Relaxed crystal structures

TaMn3Ni12 (P4/mmm), relaxed in r2SCAN:
{"group": "P4/mmm", "cell": {"a": 3.581, "c": 14.233}, "sites": [["Ta", "1a", 0, 0, 0], ["Mn", "1b", 0, 0, 0.5], ["Mn", "2g", 0, 0, 0.2555], ["Ni", "1c", 0.5, 0.5, 0], ["Ni", "1d", 0.5, 0.5, 0.5], ["Ni", "2h", 0.5, 0.5, 0.2512], ["Ni", "4i", 0, 0.5, 0.1277], ["Ni", "4i", 0, 0.5, 0.3768]]}

MnNi7 (Fm-3m), relaxed in r2SCAN:
{"group": "Fm-3m", "cell": {"a": 7.025}, "sites": [["Mn", "4a", 0, 0, 0], ["Ni", "4b", 0.5, 0.5, 0.5], ["Ni", "24d", 0, 0.25, 0.25]]}

WMn3Ni12 (P4/mmm), relaxed in r2SCAN:
{"group": "P4/mmm", "cell": {"a": 3.565, "c": 14.256}, "sites": [["W", "1a", 0, 0, 0], ["Mn", "1b", 0, 0, 0.5], ["Mn", "2g", 0, 0, 0.2548], ["Ni", "1c", 0.5, 0.5, 0], ["Ni", "1d", 0.5, 0.5, 0.5], ["Ni", "2h", 0.5, 0.5, 0.2495], ["Ni", "4i", 0, 0.5, 0.1246], ["Ni", "4i", 0, 0.5, 0.3762]]}

WMn3Ni12 (Im-3m), relaxed in r2SCAN:
{"group": "Im-3m", "cell": {"a": 7.124}, "sites": [["W", "2a", 0, 0, 0], ["Mn", "6b", 0, 0.5, 0.5], ["Ni", "24h", 0, 0.2492, 0.2492]]}

TaMn3Ni12 (Im-3m), relaxed in r2SCAN:
{"group": "Im-3m", "cell": {"a": 7.147}, "sites": [["Ta", "2a", 0, 0, 0], ["Mn", "6b", 0, 0.5, 0.5], ["Ni", "24h", 0, 0.2512, 0.2512]]}

MnNi2 (I41/amd), relaxed in r2SCAN:
{"group": "I4_1/amd", "origin": 2, "cell": {"a": 3.547, "c": 21.95}, "sites": [["Mn", "8e", 0, 0.25, 0.2954], ["Ni", "8e", 0, 0.25, 0.125], ["Ni", "8e", 0, 0.25, 0.793]]}

Mn3Ni7Ge2 (I4/mmm), relaxed in r2SCAN:
{"group": "I4/mmm", "cell": {"a": 3.73, "c": 20.341}, "sites": [["Mn", "2a", 0, 0, 0], ["Mn", "4e", 0, 0, 0.1649], ["Ni", "2b", 0, 0, 0.5], ["Ni", "4d", 0, 0.5, 0.25], ["Ni", "8g", 0, 0.5, 0.0835], ["Ge", "4e", 0, 0, 0.3337]]}

Ni2MnGe (I4/mmm), relaxed in r2SCAN:
{"group": "I4/mmm", "cell": {"a": 3.8, "c": 6.684}, "sites": [["Mn", "2a", 0, 0, 0], ["Ge", "2b", 0, 0, 0.5], ["Ni", "4d", 0, 0.5, 0.25]]}
